Relaxed structures: P41212 MgAs4(103) on I-4 Cu2ZnSnS4(100)

1 cell of MgAs4(103) on 2 of Cu2ZnSnS4(100), with [010] along [010]; the film is strained by −0.1% and −5.0% in the plane and +1.4% along its normal. The learned potential PET-MAD placed the film on the substrate, for up to three pairs of terminations. DFT then relaxed up to 6 Å on each side of the interface, with the rest of the substrate held and the rest of the film rigid, and the same atoms of each slab alone.

The interface (As96Cu36Mg24S72Sn18Zn18), relaxed in r2SCAN+rVV10:
264
Lattice="5.3958 0 0 0 21.5378 0 0 0 61.44" pbc="T T F"
S 1.429 9.623 6.943
S 1.429 20.392 6.943
S 3.938 6.584 7.007
S 3.938 17.353 7.007
Sn 2.661 8.156 8.256
Sn 2.661 18.925 8.256
Cu 0.255 10.191 8.649
Cu 0.255 20.959 8.649
Zn 5.148 5.97 8.707
Zn 5.148 16.738 8.707
Cu 2.686 2.675 9.474
Cu 2.686 13.443 9.474
S 1.24 1.166 9.8
S 1.24 11.935 9.8
S 4.138 4.163 9.853
S 4.058 9.38 9.931
S 4.138 14.932 9.853
S 4.058 20.149 9.931
S 1.423 6.748 9.95
S 1.423 17.517 9.95
Cu 2.729 5.372 11.227
Cu 0.019 8.05 11.211
Zn 2.709 10.719 11.225
Cu 2.729 16.141 11.227
Cu 0.019 18.819 11.211
Zn 2.709 21.488 11.225
Sn 0.029 2.676 11.316
Sn 0.029 13.445 11.316
S 4.102 6.687 12.527
S 4.102 17.456 12.527
S 1.262 9.462 12.565
S 1.262 20.231 12.565
S 3.975 1.28 12.69
S 1.463 4.11 12.661
S 3.975 12.049 12.69
S 1.463 14.879 12.661
Cu 0 0 13.954
Cu 2.698 2.692 13.954
Zn 0 5.385 13.954
Sn 2.698 8.077 13.954
Cu 0 10.769 13.954
Cu 2.698 13.461 13.954
Zn 0 16.153 13.954
Sn 2.698 18.846 13.954
S 1.393 1.3 15.224
S 1.393 12.069 15.224
S 3.968 4.085 15.259
S 4.125 9.469 15.346
S 3.968 14.854 15.259
S 4.125 20.238 15.346
S 1.305 6.684 15.381
S 1.305 17.453 15.381
Zn 2.698 0 16.651
Sn 0 2.692 16.651
Cu 2.698 5.385 16.651
Cu 0 8.077 16.651
Zn 2.698 10.769 16.651
Sn 0 13.461 16.651
Cu 2.698 16.153 16.651
Cu 0 18.846 16.651
S 4.091 6.684 17.922
S 4.091 17.453 17.922
S 1.428 4.085 18.044
S 1.27 9.469 17.957
S 1.428 14.854 18.044
S 1.27 20.238 17.957
S 4.003 1.3 18.079
S 4.003 12.069 18.079
Cu 0 0 19.349
Cu 2.698 2.692 19.349
Zn 0 5.385 19.349
Sn 2.698 8.077 19.349
Cu 0 10.769 19.349
Cu 2.698 13.461 19.349
Zn 0 16.153 19.349
Sn 2.698 18.846 19.349
S 1.393 1.3 20.62
S 1.393 12.069 20.62
S 3.968 4.085 20.654
S 4.125 9.469 20.742
S 3.968 14.854 20.654
S 4.125 20.238 20.742
S 1.305 6.684 20.777
S 1.305 17.453 20.777
Zn 2.698 0 22.047
Sn 0 2.692 22.047
Cu 2.698 5.385 22.047
Cu 0 8.077 22.047
Zn 2.698 10.769 22.047
Sn 0 13.461 22.047
Cu 2.698 16.153 22.047
Cu 0 18.846 22.047
S 4.091 6.684 23.318
S 4.091 17.453 23.318
S 1.428 4.085 23.44
S 1.27 9.469 23.352
S 1.428 14.854 23.44
S 1.27 20.238 23.352
S 4.003 1.3 23.475
S 4.003 12.069 23.475
Cu 0 0 24.745
Cu 2.698 2.692 24.745
Zn 0 5.385 24.745
Sn 2.698 8.077 24.745
Cu 0 10.769 24.745
Cu 2.698 13.461 24.745
Zn 0 16.153 24.745
Sn 2.698 18.846 24.745
S 1.42 1.287 25.949
S 3.967 4.085 26.001
S 1.393 12.084 26.035
S 3.948 14.848 26.048
S 4.137 20.224 26.114
S 1.362 6.659 26.189
S 4.148 9.446 26.161
S 1.238 17.486 26.153
Sn 0.127 2.792 27.351
Cu 2.612 16.134 27.358
Zn 2.667 21.51 27.406
Cu 2.718 5.272 27.537
Cu 0.067 8.065 27.508
Zn 2.732 10.788 27.467
Sn 5.348 13.439 27.465
Cu 5.328 18.845 27.534
S 4.172 1.282 28.695
S 4.278 6.502 28.712
S 3.911 17.436 28.656
S 1.391 20.13 28.701
S 1.265 9.575 28.793
S 1.332 14.927 28.832
S 1.226 4.234 28.938
S 4.058 12.039 28.968
Cu 2.735 2.778 29.124
Sn 2.752 8.007 29.813
Cu 5.096 21.016 29.788
Cu 2.64 13.482 29.914
Zn 5.232 16.203 30.114
Sn 2.727 18.63 30.5
Zn 5.071 6.305 31.103
S 3.274 20.988 31.111
S 0.464 18.242 31.249
S 4.529 8.712 31.314
S 1.913 6.437 31.417
Cu 0.215 10.681 31.353
As 2.528 13.737 32.249
As 4.436 15.22 32.213
As 3.924 11.799 32.666
As 2.009 10.285 32.816
As 4.98 1.783 32.891
As 3.55 17.35 32.888
Mg 3.145 7.861 33.223
As 4.177 21.097 33.151
As 4.303 5.436 33.315
Mg 0.212 18.912 33.695
Mg 3.022 3.32 34.171
Mg 0.769 14.467 34.34
As 1.69 16.925 34.316
As 2.092 20.948 34.499
As 1.112 1.601 34.784
As 0.736 5.165 34.908
As 4.783 12.299 34.884
As 5.26 8.72 35.143
As 1.233 10.75 35.052
As 1.78 7.285 35.413
As 4.559 18.858 36.201
As 4.08 15.397 36.518
As 2.682 17.384 36.477
As 3.45 20.959 36.554
As 3.829 3.098 36.697
As 2.179 13.896 36.658
As 4.783 5.262 37.007
Mg 3.286 11.547 37.011
As 4.286 9.128 37.324
Mg 0.094 1.209 37.411
Mg 2.751 7.058 37.965
As 1.608 20.672 38.077
As 2.044 2.991 38.316
Mg 0.633 18.243 38.369
As 1.102 5.138 38.739
As 4.893 15.9 38.733
As 0.743 8.86 38.852
As 1.349 14.359 38.879
As 5.339 12.38 38.971
As 1.855 10.949 39.224
As 4.553 0.96 39.993
As 2.64 21.071 40.244
As 4.045 19.09 40.344
As 3.446 3.053 40.359
As 3.801 6.774 40.477
As 2.192 17.551 40.485
As 4.746 8.919 40.9
Mg 3.329 15.208 40.851
As 4.303 12.78 41.134
Mg 0.055 4.853 41.258
Mg 2.751 10.727 41.795
As 1.608 2.803 41.907
As 2.044 6.661 42.146
Mg 0.633 0.374 42.2
As 1.102 8.808 42.569
As 4.893 19.569 42.563
As 0.743 12.529 42.682
As 1.349 18.028 42.71
As 5.339 16.05 42.801
As 1.855 14.618 43.054
As 4.553 4.629 43.823
As 2.64 3.203 44.074
As 4.045 1.221 44.175
As 3.446 6.722 44.189
As 3.801 10.443 44.307
As 2.192 21.22 44.316
As 4.746 12.589 44.73
Mg 3.329 18.877 44.681
As 4.303 16.449 44.965
Mg 0.055 8.522 45.088
Mg 2.751 14.396 45.625
As 1.608 6.472 45.737
Mg 0.633 4.044 46.03
As 2.044 10.33 45.976
As 4.893 1.701 46.393
As 1.102 12.477 46.4
As 1.349 0.16 46.54
As 0.743 16.199 46.513
As 5.339 19.719 46.631
As 1.855 18.288 46.884
As 4.553 8.299 47.653
As 2.64 6.872 47.904
As 4.045 4.891 48.005
As 3.446 10.392 48.02
As 2.192 3.352 48.146
As 3.801 14.113 48.137
Mg 3.329 1.009 48.511
As 4.746 16.258 48.561
As 4.303 20.118 48.795
Mg 0.055 12.191 48.918
As 1.611 10.119 49.531
Mg 2.782 18.057 49.471
As 2.058 13.988 49.796
Mg 0.68 7.701 49.918
As 4.92 5.374 50.205
As 1.12 16.143 50.164
As 5.272 1.851 50.446
As 1.342 3.804 50.373
As 0.706 19.803 50.356
As 1.761 0.392 50.576
As 4.535 12.109 51.43
As 2.75 10.543 51.617
As 4.138 8.58 51.854
As 3.296 14.099 51.982
As 2.265 7.041 52.053
As 3.795 17.699 52.086
Mg 3.449 4.701 52.353
As 4.752 19.879 52.429
As 4.301 2.195 52.693
Mg 0.252 15.802 52.655
Mg 2.65 0.137 53.024
Mg 0.797 11.301 53.266
As 1.623 13.735 53.617
As 2.052 17.612 53.714
As 0.792 1.93 54.121
As 4.906 9.13 54.091
As 1.129 19.756 54.112
As 5.327 5.535 54.155
As 1.325 7.526 54.261
As 1.627 4.043 54.587
